Relaxed structures from a DFT study of anatase TiO2 with 2 Sb for Ti and 2 N for O in 8 formula units; lowest arrangement found, stress-free

They can include metastable forms, forms that only their symmetry keeps from distorting, and reference structures, such as a clean host or a free molecule. Many lattices were held, and may come from another functional. Learned potentials proposed many of the starting structures, and made any amorphous part.

A crystal, started in the anatase structure (Ti3SbNO7), loosely relaxed in PBEsol with the lattice free:
{"group": "C2/m", "cell": {"a": 7.747, "b": 7.588, "c": 9.762, "beta": 90.05}, "sites": [["N", "4i", 0.1256, 0, 0.077], ["O", "4i", 0.1219, 0.5, 0.0836], ["O", "4i", 0.1244, 0, 0.6594], ["O", "4i", 0.125, 0.5, 0.6645], ["O", "8j", 0.1234, 0.2457, 0.8219], ["O", "8j", 0.1251, 0.251, 0.4193], ["Sb", "4i", 0.1272, 0.5, 0.8727], ["Ti", "4i", 0.1055, 0, 0.8775], ["Ti", "8j", 0.1267, 0.2434, 0.6173]]}

A crystal, started in the anatase structure (Ti3SbNO7), loosely relaxed in PBEsol with the lattice free:
{"group": "C2/m", "cell": {"a": 7.65, "b": 7.62, "c": 9.843, "beta": 90.74}, "sites": [["N", "4i", 0.1363, 0, 0.5828], ["O", "4i", 0.1202, 0.5, 0.577], ["O", "4i", 0.124, 0.5, 0.1619], ["O", "4i", 0.1359, 0, 0.1679], ["O", "8j", 0.1211, 0.2532, 0.3185], ["O", "8j", 0.1236, 0.2443, 0.9203], ["Sb", "4i", 0.1218, 0, 0.3767], ["Ti", "4i", 0.1238, 0.5, 0.3674], ["Ti", "8j", 0.1288, 0.2531, 0.1191]]}

A crystal, started in the anatase structure (Ti3SbNO7), loosely relaxed in PBEsol with the lattice free:
{"group": "Cm", "cell": {"a": 7.66, "b": 7.609, "c": 9.847, "beta": 90.3}, "sites": [["N", "2a", 0.2391, 0.5, 0.053], ["N", "2a", 0.246, 0, 0.0569], ["O", "2a", 0.2353, 0.5, 0.4611], ["O", "2a", 0.2376, 0, 0.4714], ["O", "2a", 0.487, 0, 0.7924], ["O", "2a", 0.492, 0, 0.2139], ["O", "2a", 0.4931, 0.5, 0.7935], ["O", "2a", 0.4998, 0.5, 0.2205], ["O", "4b", 0.2395, 0.2538, 0.7085], ["O", "4b", 0.2462, 0.2454, 0.3087], ["O", "4b", 0.4885, 0.2511, 0.5488], ["O", "4b", 0.4912, 0.2456, 0.9472], ["Sb", "2a", 0.2459, 0.5, 0.2565], ["Sb", "2a", 0.4936, 0.5, 0.0037], ["Ti", "2a", 0.2551, 0, 0.2509], ["Ti", "2a", 0.4885, 0, 0.9957], ["Ti", "4b", 0.236, 0.2425, 0.5101], ["Ti", "4b", 0.4898, 0.2473, 0.747]]}

A crystal, started in the anatase structure (Ti3SbNO7), loosely relaxed in PBEsol with the lattice free:
{"group": "P222_1", "cell": {"a": 5.379, "b": 9.921, "c": 5.38}, "sites": [["N", "2c", 0, 0.062, 0.25], ["O", "2c", 0, 0.4632, 0.25], ["O", "2d", 0.5, 0.0538, 0.75], ["O", "2d", 0.5, 0.4589, 0.75], ["O", "4e", 0.2483, 0.3017, 0.5005], ["O", "4e", 0.258, 0.2107, 0.9968], ["Sb", "2a", 0.2413, 0, 0], ["Ti", "2b", 0.2437, 0.5, 0.5], ["Ti", "2c", 0, 0.2573, 0.25], ["Ti", "2d", 0.5, 0.265, 0.75]]}

A crystal, started in the anatase structure (2 N, 14 O, 2 Sb and 6 Ti atoms), loosely relaxed in PBEsol with the lattice free:
24
Lattice="3.8173 3.8207 0.0162 3.8195 -3.8229 -0.0129 -0.0041 -0.0364 -9.829" pbc="T T T"
Ti 3.749 -3.779 -9.765
Ti 3.805 -0.01 -9.751
O 3.736 -1.927 -9.429
O 3.807 1.891 -9.387
O 0.061 -0.017 -7.833
O 3.828 -0.029 -7.828
Ti 3.941 -1.937 -7.361
Ti 3.868 1.885 -7.437
O 1.969 1.915 -6.98
O 5.714 1.855 -6.982
N 3.863 -1.939 -5.447
O 3.833 1.881 -5.425
Ti 5.686 -1.895 -4.977
Sb 5.753 1.861 -4.92
O 1.93 0.035 -4.483
O 5.748 -0.095 -4.422
O 5.704 -1.942 -2.925
N 5.662 1.833 -2.893
Sb 1.878 -0.047 -2.425
Ti 5.695 -0.013 -2.376
O 3.81 -0.059 -1.933
O 7.581 -0.024 -1.928
O 5.693 0.005 -0.394
O 1.877 0.075 -0.403

A crystal, started in the anatase structure (Ti3SbNO7), relaxed in PBEsol with the lattice free:
{"group": "Pm", "cell": {"a": 3.819, "b": 3.772, "c": 9.957, "beta": 90.03}, "sites": [["N", "1b", 0.4985, 0.5, 0.3092], ["O", "1a", 0.4981, 0, 0.0402], ["O", "1a", 0.4987, 0, 0.4642], ["O", "1a", 0.9982, 0, 0.1897], ["O", "1a", 0.999, 0, 0.7925], ["O", "1b", 0.4989, 0.5, 0.7137], ["O", "1b", 0.9982, 0.5, 0.9512], ["O", "1b", 0.9988, 0.5, 0.5545], ["Sb", "1a", 0.4983, 0, 0.2494], ["Ti", "1a", 0.9977, 0, 0.9872], ["Ti", "1b", 0.0019, 0.5, 0.747], ["Ti", "1b", 0.4989, 0.5, 0.5099]]}

A crystal, started in the anatase structure (Ti3SbNO7), relaxed in r2SCAN+rVV10 with the lattice free:
{"group": "Pmm2", "cell": {"a": 3.783, "b": 3.816, "c": 9.882}, "sites": [["N", "1d", 0.5, 0.5, 0.306], ["O", "1a", 0, 0, 0.1929], ["O", "1a", 0, 0, 0.7924], ["O", "1b", 0, 0.5, 0.0405], ["O", "1b", 0, 0.5, 0.4634], ["O", "1c", 0.5, 0, 0.5532], ["O", "1c", 0.5, 0, 0.953], ["O", "1d", 0.5, 0.5, 0.7141], ["Sb", "1b", 0, 0.5, 0.2498], ["Ti", "1a", 0, 0, 0.988], ["Ti", "1c", 0.5, 0, 0.7474], ["Ti", "1d", 0.5, 0.5, 0.5078]]}

A crystal, started in the anatase structure (Ti3SbNO7), relaxed in LDA with the lattice free:
{"group": "Pmm2", "cell": {"a": 3.746, "b": 3.787, "c": 9.875}, "sites": [["N", "1d", 0.5, 0.5, 0.3088], ["O", "1a", 0, 0, 0.1897], ["O", "1a", 0, 0, 0.792], ["O", "1b", 0, 0.5, 0.0398], ["O", "1b", 0, 0.5, 0.4646], ["O", "1c", 0.5, 0, 0.5542], ["O", "1c", 0.5, 0, 0.9513], ["O", "1d", 0.5, 0.5, 0.7141], ["Sb", "1b", 0, 0.5, 0.2496], ["Ti", "1a", 0, 0, 0.987], ["Ti", "1c", 0.5, 0, 0.7473], ["Ti", "1d", 0.5, 0.5, 0.5102]]}
